Relaxed crystal structures

HgZnTeSe (R3m), relaxed in r2SCAN+rVV10:
{"group": "R3m", "cell": {"a": 4.32, "c": 21.093}, "sites": [["Hg", "3a", 0, 0, 0], ["Zn", "3a", 0, 0, 0.4938], ["Te", "3a", 0, 0, 0.8676], ["Se", "3a", 0, 0, 0.3787]]}
